Relaxed surfaces of Ga3Te (R-3m)

Miller indices refer to the conventional cell with roughly a = 3.9 Å, c = 20.0 Å. A slab's termination, or an adsorbate's site, needn't be the most stable one. Unless it was free, the lattice is the bulk crystal's, which may come from another functional.

A (10-14) slab (18 Ga and 6 Te atoms), relaxed in PBEsol with the first 8 atoms held:
24
Lattice="3.8845 0 0 0 8.0477 0 0 0 28.375" pbc="T T F"
Ga 0 8.022 12.716
Ga 1.942 1.875 12.791
Te 1.942 5.899 12.791
Ga 0 3.775 12.866
Ga 1.942 1.849 15.509
Ga 0 3.75 15.584
Te 0 7.774 15.584
Ga 1.942 5.65 15.659
Te 1.942 2.526 6.778
Ga 0 4.676 7.313
Ga 0 0.498 7.359
Ga 1.942 6.652 7.381
Ga 1.942 1.721 9.523
Te 0 3.856 10.041
Ga 1.942 5.964 9.956
Ga 0 7.896 9.964
Te 1.942 1.769 18.334
Ga 1.942 5.777 18.411
Ga 0 7.708 18.419
Ga 0 3.904 18.852
Ga 1.942 5.127 21.016
Ga 0 7.021 20.994
Ga 1.942 0.949 21.062
Te 0 3.099 21.597

A (01-12) slab (15 Ga and 5 Te atoms), relaxed in PBEsol with the first 8 atoms held:
20
Lattice="3.8845 0 0 0 7.0481 0 0 0 28.6541" pbc="T T F"
Ga 1.942 6.007 11.871
Ga 0 2.737 11.956
Te 0 0.313 13.508
Ga 1.942 3.837 13.508
Ga 1.942 1.667 15.146
Ga 0 4.936 15.06
Ga 0 2.766 16.698
Te 1.942 6.29 16.698
Te 0 1.824 6.563
Ga 1.942 3.028 7.92
Ga 0 0.012 8.553
Ga 1.942 5.369 8.719
Te 1.942 1.456 10.266
Ga 0 4.82 10.455
Ga 0 0.551 18.402
Ga 1.942 2.276 18.48
Ga 1.942 4.702 18.969
Ga 0 2.868 20.402
Te 0 5.864 20.577
Ga 1.942 1.16 21.12

A (11-26) slab (21 Ga and 7 Te atoms), relaxed in PBEsol with the first 12 atoms held:
28
Lattice="6.7281 0 0 2.2427 7.7289 0 0 0 25.2416" pbc="T T F"
Ga 4.485 3.2 10.488
Ga 5.607 7.297 10.623
Ga 5.607 0.896 11.395
Te 6.728 4.76 11.395
Ga 1.121 2.224 12.167
Ga 2.243 6.32 12.302
Te 3.364 3.784 13.074
Ga 4.485 7.649 13.074
Ga 4.485 1.248 13.846
Ga 5.607 5.344 13.981
Te 6.728 2.808 14.753
Ga 7.849 6.672 14.753
Te 6.89 5.844 6.937
Ga 4.39 4.57 7.15
Ga 5.585 2.495 8.174
Ga 4.435 0.266 8.407
Ga 7.709 4.064 8.817
Ga 0.335 0.585 9.295
Ga 2.465 1.942 9.409
Te 3.457 5.735 9.567
Ga 1.079 0.235 15.488
Ga 2.941 4.758 15.722
Ga 4.073 0.567 16.38
Ga 4.991 6.13 16.495
Ga 7.327 5.083 16.938
Te 3.416 2.848 17.612
Ga 6.172 2.858 17.595
Te 6.427 0.148 17.899

A (10-11) slab (30 Ga and 10 Te atoms), relaxed in PBEsol with the first 18 atoms held:
40
Lattice="3.8845 0 0 0 13.5505 0 0 0 30.8482" pbc="T T F"
Ga 1.942 0.557 12.106
Ga 0 7.332 12.106
Ga 0 2.257 12.958
Ga 1.942 9.033 12.958
Te 1.942 4.223 13.765
Te 0 10.998 13.765
Ga 0 6.188 14.572
Ga 1.942 12.963 14.572
Ga 0 1.114 15.424
Ga 1.942 7.889 15.424
Ga 1.942 2.814 16.276
Ga 0 9.589 16.276
Te 0 4.78 17.083
Te 1.942 11.555 17.083
Ga 1.942 6.745 17.89
Ga 0 13.52 17.89
Ga 1.942 1.67 18.742
Ga 0 8.446 18.742
Te 0 10.397 6.566
Ga 1.942 11.978 7.66
Ga 0 13.538 8.78
Ga 0 9.039 8.862
Ga 0 6.288 9.094
Ga 1.942 1.59 9.761
Te 0 3.538 10.213
Ga 1.942 7.932 10.258
Te 1.942 10.864 10.279
Ga 1.942 5.47 11.246
Ga 0 12.548 11.397
Ga 0 3.229 19.451
Ga 1.942 10.308 19.603
Te 1.942 4.913 20.57
Ga 1.942 7.845 20.59
Te 0 12.24 20.636
Ga 1.942 0.637 21.088
Ga 0 9.489 21.754
Ga 0 6.739 21.986
Ga 0 2.24 22.068
Ga 1.942 3.799 23.188
Te 0 5.381 24.282
